Relaxed crystal structures

FePdPt (C2/m), relaxed in r2SCAN:
{"group": "C2/m", "cell": {"a": 12, "b": 3.938, "c": 5.384, "beta": 137.22}, "sites": [["Pd", "2a", 0, 0, 0], ["Fe", "4i", 0.3424, 0, -0.0032], ["Pd", "2c", 0, 0, 0.5], ["Pt", "4i", 0.3279, 0, 0.4649]]}

FePdPt (P3m1), relaxed in r2SCAN:
{"group": "P3m1", "cell": {"a": 2.742, "c": 6.592}, "sites": [["Fe", "1a", 0, 0, 0], ["Pt", "1b", "1/3", "2/3", 0.3195], ["Pd", "1c", "2/3", "1/3", 0.6848]]}

Fe3IrPd2 (Cmmm), relaxed in r2SCAN:
{"group": "Cmmm", "cell": {"a": 11.792, "b": 3.952, "c": 3.51}, "sites": [["Fe", "2b", 0.5, 0, 0], ["Fe", "4g", 0.1593, 0, 0], ["Ir", "2d", 0, 0, 0.5], ["Pd", "4h", 0.3311, 0, 0.5]]}

Fe3Pd3Pt2 (C222), relaxed in r2SCAN:
{"group": "C222", "cell": {"a": 5.474, "b": 7.476, "c": 5.536}, "sites": [["Pd", "2a", 0, 0, 0], ["Fe", "2b", 0, 0.5, 0], ["Fe", "2c", 0.5, 0, 0.5], ["Fe", "2d", 0, 0, 0.5], ["Pt", "4k", 0.25, 0.25, 0.2573], ["Pd", "4k", 0.25, 0.25, 0.7485]]}
